Relaxed structures from a DFT study of N on O's site in amorphous In-Ga-Zn oxide (In:Ga:Zn = 1:3:2)

They can include metastable forms and reference structures, such as a clean host or a free molecule. Learned potentials proposed many of the starting structures, and made any amorphous part.

A periodic cell (Ga36In12NO95Zn24, charge +1), relaxed in r2SCAN:
168
Lattice="12.8426 0 0 0 12.8426 0 0 0 12.8426" pbc="T T T"
In 2.176 3.116 0.142
O 8.285 11.785 0.077
Zn 10.326 7.654 0.209
O 7.06 1.379 0.346
Ga 5.927 2.862 0.334
O 3.979 8.615 0.294
Ga 10.077 12.163 0.274
O 6.305 9.879 0.416
In 8.838 2.606 0.503
Zn 0.153 5.961 0.538
In 3.531 6.47 0.467
O 10.629 9.646 0.64
Zn 12.039 2.883 0.681
O 7.275 4.09 0.663
O 0.729 12.052 0.78
O 10.415 3.845 0.906
O 2.189 1.302 1.25
O 1.66 6.955 1.214
In 4.359 10.556 1.229
O 4.374 2.992 1.262
O 0.664 4.143 1.311
In 7.359 6.115 1.307
Ga 7.084 12.61 1.286
O 11.335 6.556 1.382
Zn 1.094 8.669 1.641
O 5.293 12.528 1.871
Zn 4.031 1.196 2.029
O 10.71 12.046 1.986
Ga 10.498 5.14 2.229
Zn 7.096 9.554 2.171
O 4.231 5.768 2.304
Ga 11.041 10.26 2.404
Ga 1.124 11.367 2.444
O 8.934 1.528 2.482
O 6.976 7.72 2.524
O 2.597 10.256 2.45
O 12.798 9.926 2.634
O 7.685 11.443 2.645
O 11.902 1.968 2.728
Zn 1.016 1.667 2.769
O 8.781 5.465 2.772
Zn 5.007 4.035 2.901
Ga 10.58 0.768 2.999
Zn 0.609 4.864 3.111
O 5.189 9.858 3.175
O 6.283 2.583 3.373
O 1.16 12.72 3.647
Zn 5.951 11.562 3.736
O 11.513 4.735 3.759
Ga 3.254 6.14 3.796
O 3.466 1.758 3.866
Ga 8.034 2.249 3.93
O 1.457 6.392 3.898
O 10.076 9.892 3.897
O 1.109 3.187 4.072
Zn 5.928 7.468 4.087
O 6.324 5.414 4.322
Zn 8.92 11.517 4.278
In 3.455 9.709 4.423
Ga 8.17 5.227 4.526
O 10.268 0.061 4.632
Zn 12.044 2.993 4.591
O 3.767 4.493 4.591
Ga 2.605 0.201 4.745
O 3.996 7.57 4.733
O 4.429 12.348 4.689
In 5.395 1.378 4.895
O 8.871 3.553 4.916
O 11.831 7.566 4.875
Ga 0.804 7.62 5.129
Ga 2.6 3.126 5.213
O 1.502 9.313 5.158
Zn 11.027 5.86 5.333
Ga 10.862 9.033 5.34
O 7.258 11.374 5.279
O 7.499 1.322 5.475
O 9.157 6.348 5.61
O 6.917 8.248 5.608
Ga 5.398 4.625 5.789
O 2.448 11.531 5.893
O 2.277 1.428 6.092
Ga 6.514 9.922 6.165
O 4.681 10.051 6.17
O 4.905 2.864 6.274
Zn 11.135 0.291 6.365
Ga 0.831 10.738 6.414
O 12.017 2.221 6.47
O 11.99 9.86 6.547
Ga 8.359 7.66 6.602
O 1.502 6.923 6.683
Zn 3.452 7.227 6.681
O 9.577 9.021 6.681
Ga 4.146 11.743 6.749
Zn 8.094 2.997 6.787
O 7.015 4.629 6.825
O 11.971 5.038 6.793
O 1.802 3.788 6.887
O 5.387 0.26 7.001
O 4.531 5.655 7.069
O 12.795 12.351 7.055
In 7.592 12.668 7.108
Ga 1.034 2.072 7.277
O 9.626 12.352 7.341
Ga 11.326 3.558 7.676
Ga 0.604 5.701 7.748
Zn 10.242 10.608 7.684
O 7.103 10.593 7.775
Ga 5.309 1.906 7.868
O 9.546 3.429 8.067
Zn 3.324 4.433 8.143
O 7.144 1.819 8.232
O 1.198 10.114 8.221
O 7.587 7.506 8.286
O 3.797 8.267 8.274
Zn 12.521 8.861 8.306
In 6.362 5.798 8.378
O 3.665 11.525 8.518
Ga 2.935 9.845 8.712
O 12.414 7.032 8.761
O 4.113 2.827 8.891
O 1.064 1.372 8.966
O 1.877 5.333 9.051
In 0.095 12.22 9.133
O 12.266 3.704 9.22
In 7.022 9.289 9.345
O 11.447 10.338 9.29
Ga 9.057 4.056 9.728
O 4.765 5.738 9.711
O 11.486 0.892 9.898
Ga 4.187 7.5 9.91
O 7.511 5.102 10.069
O 5.319 0.719 10.174
Zn 7.137 1.47 10.209
Ga 12.797 2.261 10.209
O 8.501 0.015 10.281
O 10.108 5.442 10.304
Ga 11.649 6.426 10.314
O 3.453 9.78 10.461
O 8.734 9.88 10.474
Ga 4.231 2.145 10.586
O 5.844 8.098 10.586
O 6.269 10.868 10.574
In 4.404 11.701 10.553
Ga 9.914 1.094 10.727
Ga 10.523 9.651 10.733
Ga 1.832 5.697 10.811
O 8.826 2.629 10.894
Zn 8.625 6.446 11.04
O 2.819 7.236 11.114
O 10.821 7.901 11.136
O 0.899 11.996 11.056
Zn 5.777 5.103 11.25
Ga 7.866 11.384 11.182
O 5.557 3.173 11.397
O 0.12 5.838 11.446
O 2.809 1.612 11.548
Zn 2.461 9.041 11.876
O 0.28 2.433 11.997
O 2.887 4.797 12.059
Ga 0.094 10.9 12.318
Ga 5.729 8.364 12.421
N 10.991 10.624 12.384
Ga 2.043 0.121 12.496
O 3.519 11.801 12.5
O 10.256 1.06 12.593
O 0.778 9.27 12.618
O 5.675 6.447 12.73
O 8.469 7.188 12.723

A periodic cell (Ga36In12NO95Zn24, charge +1), relaxed in HSE06:
168
Lattice="12.8426 0 0 0 12.8426 0 0 0 12.8426" pbc="T T T"
In 2.159 3.118 0.121
O 8.266 11.775 0.067
Zn 10.332 7.662 0.22
Ga 5.936 2.864 0.341
O 3.961 8.607 0.29
Ga 10.053 12.158 0.278
O 7.067 1.383 0.385
O 6.272 9.874 0.409
In 8.835 2.6 0.538
Zn 0.162 5.963 0.534
In 3.529 6.466 0.482
O 10.644 9.664 0.639
Zn 12.041 2.901 0.683
O 7.281 4.09 0.674
O 0.745 12.054 0.772
O 10.406 3.835 0.924
O 2.184 1.318 1.229
O 1.663 6.967 1.203
In 4.341 10.553 1.217
O 4.384 2.984 1.262
O 0.667 4.146 1.312
In 7.366 6.115 1.303
Ga 7.052 12.587 1.268
O 11.336 6.541 1.378
Zn 1.113 8.692 1.621
O 5.271 12.514 1.85
Zn 4.02 1.199 2.023
O 10.69 12.05 1.986
Ga 10.496 5.141 2.234
Zn 7.06 9.542 2.16
O 4.219 5.759 2.31
O 2.594 10.247 2.442
Ga 11.049 10.273 2.404
Ga 1.133 11.37 2.434
O 8.951 1.557 2.508
O 6.96 7.705 2.516
O 12.8 9.943 2.624
O 7.664 11.443 2.634
O 11.911 1.955 2.743
Zn 1.028 1.669 2.769
O 8.781 5.472 2.777
Zn 4.975 4.013 2.906
Ga 10.581 0.769 3.004
Zn 0.605 4.867 3.118
O 5.167 9.862 3.158
O 6.277 2.581 3.386
O 1.189 12.718 3.63
Zn 5.938 11.554 3.73
O 11.507 4.738 3.765
Ga 3.26 6.133 3.807
O 3.466 1.761 3.866
Ga 8.022 2.25 3.941
O 1.468 6.395 3.897
O 10.093 9.89 3.895
O 1.114 3.193 4.068
Zn 5.943 7.444 4.099
Zn 8.916 11.509 4.258
O 6.331 5.414 4.355
In 3.457 9.687 4.413
Ga 8.175 5.227 4.526
O 10.272 0.048 4.626
Zn 12.054 2.99 4.584
O 3.768 4.488 4.599
Ga 2.613 0.198 4.745
O 4.001 7.563 4.735
O 4.436 12.368 4.69
In 5.39 1.385 4.896
O 8.848 3.553 4.926
O 11.845 7.572 4.888
Ga 0.817 7.621 5.129
Ga 2.597 3.119 5.209
O 1.518 9.311 5.158
Zn 11.032 5.87 5.344
Ga 10.876 9.04 5.34
O 7.257 11.366 5.269
O 7.486 1.31 5.469
O 9.153 6.339 5.622
O 6.938 8.261 5.595
Ga 5.399 4.62 5.804
O 2.451 11.537 5.896
O 2.262 1.423 6.078
O 4.684 10.059 6.142
Ga 6.512 9.922 6.157
O 4.906 2.857 6.271
Zn 11.128 0.285 6.365
Ga 0.842 10.741 6.427
O 12.018 2.229 6.474
O 12.002 9.866 6.542
Ga 8.364 7.667 6.598
O 1.504 6.919 6.681
Zn 3.455 7.217 6.692
O 9.596 9.01 6.681
Ga 4.149 11.74 6.744
Zn 8.1 3.001 6.8
O 11.978 5.051 6.81
O 1.815 3.766 6.881
O 6.996 4.609 6.858
O 5.386 0.254 7.003
O 4.53 5.644 7.08
O 12.785 12.342 7.075
In 7.585 12.658 7.079
Ga 1.031 2.069 7.269
O 9.609 12.345 7.331
Ga 11.333 3.565 7.678
Zn 10.238 10.607 7.689
Ga 0.595 5.732 7.766
O 7.1 10.583 7.764
Ga 5.318 1.904 7.854
O 9.555 3.444 8.072
Zn 3.312 4.406 8.137
O 7.146 1.793 8.217
O 1.211 10.11 8.217
O 7.568 7.513 8.269
O 3.803 8.274 8.275
Zn 12.519 8.882 8.311
In 6.371 5.796 8.385
O 3.69 11.512 8.514
Ga 2.942 9.848 8.714
O 12.416 7.051 8.774
O 4.138 2.812 8.898
O 1.048 1.377 8.957
O 1.87 5.32 9.051
In 0.082 12.242 9.14
O 12.26 3.701 9.223
In 7.023 9.29 9.336
O 11.44 10.343 9.298
Ga 9.068 4.062 9.733
O 4.787 5.749 9.71
O 11.486 0.898 9.919
Ga 4.197 7.499 9.899
O 7.525 5.112 10.07
O 5.331 0.708 10.222
Zn 7.155 1.439 10.181
Ga 12.794 2.267 10.205
O 8.524 0.005 10.295
O 10.121 5.445 10.306
Ga 11.651 6.44 10.322
O 3.444 9.796 10.46
O 8.736 9.874 10.461
In 4.418 11.689 10.549
Ga 4.245 2.138 10.594
O 5.837 8.118 10.582
O 6.28 10.868 10.554
Ga 9.915 1.103 10.743
Ga 10.523 9.656 10.74
Ga 1.835 5.704 10.807
O 8.826 2.628 10.88
Zn 8.641 6.441 11.048
O 2.825 7.235 11.088
O 10.819 7.909 11.141
O 0.879 12.01 11.052
Zn 5.782 5.106 11.249
Ga 7.872 11.375 11.169
O 5.539 3.185 11.419
O 0.128 5.858 11.44
O 2.804 1.621 11.537
Zn 2.452 9.023 11.857
O 0.273 2.458 11.987
O 2.866 4.812 12.077
Ga 0.086 10.916 12.317
Ga 5.701 8.361 12.413
N 10.983 10.62 12.4
Ga 2.052 0.124 12.484
O 3.52 11.803 12.484
O 10.229 1.054 12.604
O 0.776 9.292 12.605
O 5.669 6.455 12.734
O 8.484 7.168 12.736

A periodic cell (Ga36In12NO95Zn24, net moment 1 μB), relaxed in r2SCAN:
168
Lattice="12.8426 0 0 0 12.8426 0 0 0 12.8426" pbc="T T T"
O 8.287 11.79 0.068
In 2.191 3.119 0.15
O 7.06 1.376 0.342
Ga 5.941 2.865 0.34
O 4.014 8.607 0.286
Ga 10.092 12.121 0.305
Zn 10.171 7.734 0.362
O 6.361 9.86 0.422
In 8.85 2.6 0.517
In 3.506 6.477 0.465
Zn 0.121 5.947 0.552
Zn 12.052 2.859 0.695
O 7.29 4.082 0.691
O 0.763 12.1 0.731
O 10.432 3.833 0.924
O 1.628 6.972 1.187
O 9.769 9.431 1.234
O 2.252 1.305 1.252
O 4.402 3.013 1.285
O 0.678 4.14 1.321
In 7.315 6.1 1.35
In 4.422 10.492 1.278
Ga 7.113 12.624 1.313
O 11.305 6.54 1.364
Zn 1.028 8.68 1.561
Zn 7.824 9.528 1.697
O 5.318 12.482 1.89
Zn 4.093 1.193 2.032
O 10.744 12.001 2.005
Ga 10.504 5.134 2.24
O 4.226 5.798 2.294
O 7.027 7.847 2.376
O 2.549 10.244 2.417
Ga 1.054 11.334 2.383
O 8.952 1.522 2.47
O 12.679 9.914 2.48
Ga 10.873 10.157 2.479
O 11.93 1.94 2.695
O 7.75 11.475 2.655
Zn 1.044 1.624 2.751
O 8.79 5.488 2.772
Zn 5.081 4.064 2.911
Ga 10.597 0.745 2.964
Zn 0.635 4.83 3.132
O 6.302 2.48 3.334
O 5.087 9.776 3.268
O 1.158 12.668 3.619
Zn 6.009 11.43 3.688
O 11.522 4.716 3.777
Ga 3.284 6.152 3.806
O 3.483 1.713 3.861
Ga 8.054 2.218 3.932
O 1.469 6.367 3.916
Zn 5.874 7.942 3.868
O 1.122 3.134 4.064
O 10.117 10.022 4.135
O 6.306 5.296 4.23
Zn 8.915 11.591 4.347
Ga 8.135 5.213 4.504
In 3.355 9.75 4.465
O 10.245 0.178 4.643
Zn 12.051 2.95 4.564
O 3.757 4.474 4.558
Ga 2.623 0.146 4.698
O 3.977 7.6 4.741
O 4.45 12.291 4.676
In 5.423 1.314 4.879
O 8.876 3.55 4.893
O 11.8 7.542 4.917
Ga 0.78 7.591 5.125
O 1.398 9.316 5.117
Ga 2.637 3.065 5.189
O 7.228 11.402 5.3
Zn 10.994 5.824 5.352
O 7.518 1.328 5.502
O 6.934 8.308 5.522
Ga 10.856 9.006 5.452
O 9.12 6.328 5.601
Ga 5.382 4.616 5.743
O 2.455 11.468 5.863
O 2.291 1.343 6.068
O 4.901 2.839 6.226
Ga 6.507 9.939 6.193
O 4.673 10.036 6.224
Zn 11.14 0.281 6.36
Ga 0.81 10.734 6.411
O 12.025 2.231 6.469
Ga 8.305 7.646 6.571
O 11.989 9.86 6.613
O 1.483 6.966 6.712
Zn 3.466 7.23 6.673
Ga 4.15 11.744 6.746
Zn 8.101 3.015 6.769
O 1.842 3.707 6.843
O 6.989 4.63 6.793
O 9.596 8.922 6.814
O 11.97 5.076 6.854
O 5.387 0.263 7.002
O 4.496 5.619 7.046
O 12.819 12.373 7.036
In 7.59 12.683 7.134
Ga 1.045 2.017 7.232
O 9.624 12.332 7.318
Ga 11.347 3.555 7.69
Zn 10.172 10.585 7.739
Ga 5.315 1.929 7.837
Ga 0.539 5.825 7.817
O 7.148 10.589 7.79
O 9.547 3.472 8.037
Zn 3.258 4.409 8.098
O 7.144 1.833 8.227
O 7.474 7.503 8.227
O 1.216 10.141 8.227
O 3.786 8.254 8.277
Zn 12.516 8.904 8.34
In 6.311 5.763 8.363
O 3.663 11.544 8.521
Ga 2.957 9.852 8.701
O 1.055 1.389 8.948
O 4.145 2.855 8.885
O 12.394 7.098 8.861
O 1.811 5.288 9.049
In 0.131 12.214 9.124
O 12.137 3.664 9.312
O 11.444 10.341 9.27
In 7.03 9.27 9.356
Ga 9.098 4.077 9.717
O 4.732 5.767 9.713
Ga 4.194 7.548 9.943
O 11.519 0.828 9.96
O 7.49 5.06 10.032
O 5.343 0.719 10.175
Zn 7.161 1.495 10.204
Ga 12.796 2.237 10.226
O 8.515 0.033 10.273
O 10.062 5.54 10.294
Ga 11.61 6.512 10.428
O 3.516 9.742 10.441
O 8.749 9.88 10.46
Ga 4.262 2.15 10.572
O 5.877 8.078 10.621
O 6.292 10.874 10.551
In 4.426 11.696 10.558
Ga 9.94 1.077 10.774
Ga 1.816 5.703 10.808
Ga 10.543 9.686 10.758
O 8.874 2.642 10.881
O 1.084 12.016 10.983
Zn 8.52 6.409 11.055
O 2.791 7.248 11.11
Zn 5.734 5.103 11.236
Ga 7.885 11.395 11.165
O 10.864 7.983 11.311
O 5.578 3.175 11.4
O 0.108 5.825 11.461
O 2.856 1.628 11.557
Zn 2.495 9.074 11.884
O 0.304 2.423 12.01
O 2.88 4.8 12.047
N 11.106 10.987 12.033
Ga 0.153 10.996 12.222
Ga 2.137 0.122 12.503
Ga 5.799 8.316 12.472
O 0.778 9.34 12.542
O 3.583 11.769 12.515
O 10.234 1.058 12.641
O 5.639 6.4 12.738
O 8.34 7.19 12.696

A periodic cell (Ga36In12NO95Zn24, net moment 1 μB), relaxed in HSE06:
168
Lattice="12.8426 0 0 0 12.8426 0 0 0 12.8426" pbc="T T T"
In 2.17 3.123 0.13
O 8.268 11.782 0.057
Ga 5.949 2.869 0.348
O 3.996 8.603 0.284
Ga 10.066 12.12 0.312
O 7.065 1.38 0.378
Zn 10.183 7.739 0.374
O 6.337 9.848 0.428
Zn 0.13 5.954 0.548
In 3.506 6.473 0.48
In 8.845 2.593 0.554
Zn 12.052 2.875 0.7
O 7.295 4.083 0.702
O 0.782 12.104 0.723
O 10.422 3.824 0.938
O 2.249 1.325 1.234
O 1.634 6.987 1.172
O 9.769 9.434 1.243
O 4.418 3.013 1.294
O 0.679 4.144 1.321
In 7.328 6.104 1.34
In 4.406 10.486 1.272
Ga 7.079 12.601 1.296
O 11.307 6.524 1.363
Zn 1.06 8.707 1.55
Zn 7.818 9.512 1.688
O 5.294 12.467 1.873
Zn 4.087 1.205 2.033
O 10.728 12.005 2.001
Ga 10.5 5.132 2.243
O 4.217 5.797 2.302
O 7.022 7.832 2.374
O 2.539 10.233 2.409
Ga 1.056 11.337 2.375
O 8.972 1.548 2.495
O 12.677 9.931 2.468
Ga 10.874 10.162 2.475
O 7.731 11.484 2.647
O 11.938 1.928 2.706
Zn 1.055 1.628 2.752
O 8.788 5.489 2.773
Zn 5.071 4.058 2.924
Ga 10.599 0.745 2.969
Zn 0.628 4.832 3.137
O 6.297 2.465 3.346
O 5.063 9.777 3.264
O 1.184 12.667 3.603
Zn 5.996 11.424 3.684
O 11.514 4.717 3.782
Ga 3.286 6.148 3.817
O 3.479 1.714 3.866
Ga 8.043 2.214 3.942
O 1.475 6.372 3.912
Zn 5.873 7.951 3.865
O 1.124 3.14 4.063
O 10.13 10.02 4.132
O 6.305 5.277 4.251
Zn 8.911 11.581 4.331
Ga 8.132 5.211 4.498
In 3.35 9.739 4.466
O 10.25 0.165 4.638
Zn 12.057 2.949 4.558
O 3.755 4.472 4.569
Ga 2.628 0.146 4.701
O 3.972 7.598 4.744
O 4.454 12.309 4.679
In 5.417 1.32 4.884
O 8.853 3.549 4.9
O 11.81 7.545 4.93
Ga 0.789 7.588 5.127
O 1.408 9.312 5.123
Ga 2.633 3.062 5.187
O 7.226 11.392 5.294
Zn 10.993 5.833 5.361
O 7.507 1.317 5.501
O 6.938 8.318 5.517
Ga 10.866 9.01 5.45
O 9.108 6.321 5.606
Ga 5.381 4.611 5.758
O 2.456 11.469 5.859
O 2.273 1.342 6.058
O 4.9 2.833 6.226
Ga 6.5 9.94 6.19
O 4.67 10.043 6.206
Zn 11.131 0.276 6.362
Ga 0.817 10.732 6.424
O 12.027 2.236 6.473
Ga 8.306 7.654 6.563
O 11.996 9.859 6.61
O 1.486 6.955 6.709
Zn 3.47 7.22 6.683
Ga 4.151 11.743 6.743
Zn 8.104 3.018 6.777
O 1.851 3.693 6.843
O 6.973 4.612 6.822
O 9.602 8.92 6.803
O 11.974 5.082 6.863
O 5.384 0.258 7.004
O 4.499 5.612 7.057
O 12.807 12.358 7.053
In 7.583 12.672 7.108
Ga 1.041 2.021 7.228
O 9.607 12.324 7.311
Ga 11.35 3.561 7.689
Zn 10.179 10.585 7.736
Ga 5.322 1.926 7.827
Ga 0.539 5.835 7.825
O 7.132 10.585 7.785
O 9.555 3.478 8.04
Zn 3.258 4.389 8.101
O 7.144 1.808 8.215
O 7.462 7.513 8.213
O 1.23 10.135 8.222
O 3.795 8.262 8.278
Zn 12.521 8.916 8.344
In 6.325 5.766 8.367
O 3.682 11.537 8.519
Ga 2.964 9.856 8.704
O 1.04 1.392 8.94
O 4.163 2.837 8.892
O 12.4 7.106 8.865
O 1.811 5.282 9.051
In 0.123 12.236 9.128
O 12.141 3.659 9.305
In 7.031 9.272 9.349
O 11.443 10.344 9.274
Ga 9.106 4.079 9.718
O 4.759 5.774 9.71
Ga 4.204 7.542 9.931
O 11.518 0.833 9.979
O 7.507 5.072 10.032
O 5.354 0.709 10.22
Zn 7.178 1.467 10.178
Ga 12.793 2.241 10.223
O 8.535 0.023 10.284
O 10.081 5.535 10.287
Ga 11.616 6.52 10.426
O 3.507 9.758 10.441
O 8.751 9.876 10.447
O 6.301 10.871 10.541
Ga 4.277 2.144 10.582
O 5.87 8.098 10.616
In 4.439 11.686 10.556
Ga 9.94 1.088 10.786
Ga 1.819 5.71 10.805
Ga 10.542 9.685 10.752
O 8.873 2.639 10.864
O 1.067 12.032 10.975
Zn 8.552 6.405 11.057
O 2.802 7.246 11.087
Zn 5.747 5.107 11.237
Ga 7.891 11.388 11.152
O 10.862 7.987 11.305
O 5.562 3.187 11.422
O 2.852 1.639 11.549
O 0.116 5.844 11.455
Zn 2.485 9.055 11.865
O 0.296 2.446 12.001
N 11.102 10.995 12.034
O 2.861 4.814 12.066
Ga 0.159 11.012 12.217
Ga 2.151 0.129 12.494
Ga 5.768 8.319 12.463
O 0.776 9.358 12.531
O 3.586 11.772 12.502
O 10.206 1.054 12.649
O 5.637 6.412 12.741
O 8.366 7.164 12.705

A periodic cell (Ga36In12NO95Zn24, charge -1), relaxed in r2SCAN:
168
Lattice="12.8426 0 0 0 12.8426 0 0 0 12.8426" pbc="T T T"
In 2.176 3.106 0.13
O 8.322 11.808 0.098
O 7.055 1.375 0.334
Ga 5.934 2.859 0.347
Zn 10.151 7.758 0.335
O 4.005 8.621 0.314
Ga 10.162 12.093 0.273
In 8.846 2.601 0.5
Zn 0.084 5.836 0.495
In 3.466 6.498 0.471
O 6.368 9.857 0.453
Zn 12.01 2.799 0.667
O 7.282 4.077 0.698
O 0.784 12.078 0.723
O 10.425 3.85 0.903
O 1.55 6.934 1.147
O 2.241 1.298 1.236
O 4.395 3.003 1.29
O 0.651 4.091 1.313
In 7.31 6.089 1.345
O 11.316 6.549 1.33
In 4.444 10.51 1.306
Ga 7.15 12.635 1.334
Zn 0.707 8.548 1.395
O 9.708 9.324 1.371
Zn 7.798 9.507 1.76
O 5.345 12.497 1.908
Zn 4.08 1.177 2.021
O 10.736 11.994 2.017
Ga 10.503 5.149 2.216
O 4.17 5.779 2.292
O 6.978 7.81 2.384
O 12.668 9.884 2.441
Ga 1.066 11.302 2.368
O 8.924 1.519 2.464
Ga 10.85 10.16 2.483
O 2.655 10.413 2.507
Zn 1.015 1.597 2.727
O 11.903 1.934 2.673
O 7.753 11.485 2.691
O 8.792 5.491 2.771
Zn 5.056 4.059 2.91
Ga 10.572 0.737 2.954
Zn 0.627 4.824 3.108
O 6.29 2.493 3.347
O 5.131 9.759 3.303
O 1.113 12.654 3.617
Zn 6.012 11.436 3.708
O 11.514 4.717 3.752
Ga 3.267 6.142 3.824
O 3.47 1.699 3.851
Ga 8.043 2.212 3.936
O 1.453 6.355 3.911
Zn 5.861 7.915 3.897
O 1.105 3.123 4.04
O 6.295 5.295 4.237
O 10.153 10.079 4.172
Zn 8.915 11.608 4.376
Zn 12.034 2.945 4.541
Ga 8.127 5.213 4.497
In 3.367 9.756 4.468
O 3.748 4.459 4.568
Ga 2.598 0.128 4.678
O 10.222 0.227 4.653
O 4.443 12.292 4.695
O 3.966 7.585 4.756
In 5.407 1.315 4.881
O 8.862 3.549 4.896
O 11.797 7.552 4.884
Ga 0.778 7.593 5.12
O 1.412 9.31 5.119
Ga 2.609 3.053 5.171
Zn 10.989 5.837 5.319
O 7.224 11.386 5.325
O 7.505 1.317 5.499
Ga 10.863 9.01 5.454
O 9.113 6.325 5.596
O 6.922 8.289 5.552
Ga 5.38 4.607 5.752
O 2.445 11.479 5.877
O 2.269 1.339 6.045
O 4.909 2.832 6.241
Ga 6.494 9.925 6.213
O 4.66 10.036 6.238
Zn 11.139 0.268 6.362
O 12.015 2.225 6.449
Ga 0.814 10.731 6.434
Ga 8.308 7.637 6.588
O 12.008 9.844 6.604
O 1.468 6.94 6.702
Zn 3.444 7.217 6.694
Ga 4.142 11.751 6.748
Zn 8.099 3.013 6.774
O 1.826 3.699 6.834
O 6.987 4.629 6.805
O 11.961 5.073 6.804
O 9.6 8.911 6.811
O 5.388 0.26 7.015
O 4.492 5.61 7.051
O 12.808 12.367 7.071
In 7.585 12.668 7.138
Ga 1.029 2.002 7.224
O 9.616 12.302 7.297
Ga 11.339 3.562 7.658
Ga 0.527 5.785 7.811
O 7.13 10.576 7.81
Zn 10.181 10.567 7.756
Ga 5.329 1.921 7.853
O 9.552 3.467 8.045
Zn 3.25 4.389 8.08
O 7.162 1.824 8.226
O 1.239 10.105 8.22
O 7.489 7.494 8.252
O 3.8 8.248 8.285
Zn 12.528 8.884 8.34
In 6.301 5.765 8.374
O 3.683 11.54 8.531
Ga 2.972 9.851 8.705
O 12.379 7.072 8.834
O 1.073 1.394 8.941
O 4.159 2.865 8.888
O 1.848 5.325 9.031
O 12.24 3.734 9.217
O 11.462 10.307 9.232
In 0.072 12.225 9.174
In 7.055 9.271 9.39
Ga 9.085 4.055 9.731
O 4.737 5.795 9.732
O 11.501 0.939 9.869
O 7.484 5.046 10.037
Ga 4.2 7.579 9.971
O 5.359 0.734 10.156
Zn 7.197 1.462 10.204
Ga 12.813 2.293 10.177
O 8.544 0.02 10.292
O 10.065 5.515 10.297
Ga 11.592 6.53 10.411
O 3.551 9.725 10.443
O 8.77 9.867 10.473
Ga 4.272 2.155 10.575
O 6.325 10.89 10.581
In 4.456 11.697 10.558
O 5.89 8.087 10.653
Ga 9.984 1.032 10.82
Ga 1.824 5.721 10.794
Ga 10.587 9.763 10.807
O 8.883 2.617 10.891
Zn 8.528 6.413 11.036
O 1.134 12.025 10.975
O 2.791 7.265 11.135
Ga 7.934 11.38 11.201
Zn 5.722 5.117 11.253
O 10.845 7.995 11.29
O 5.559 3.194 11.417
O 0.101 5.814 11.415
O 2.868 1.622 11.555
Zn 2.503 9.123 11.906
N 11.112 11.138 11.906
O 0.289 2.461 11.966
O 2.857 4.805 12.052
Ga 0.075 11.043 12.192
Ga 2.145 0.09 12.479
Ga 5.796 8.313 12.507
O 0.755 9.373 12.469
O 3.62 11.77 12.512
O 10.27 1.096 12.685
O 8.321 7.173 12.684
O 5.611 6.401 12.759
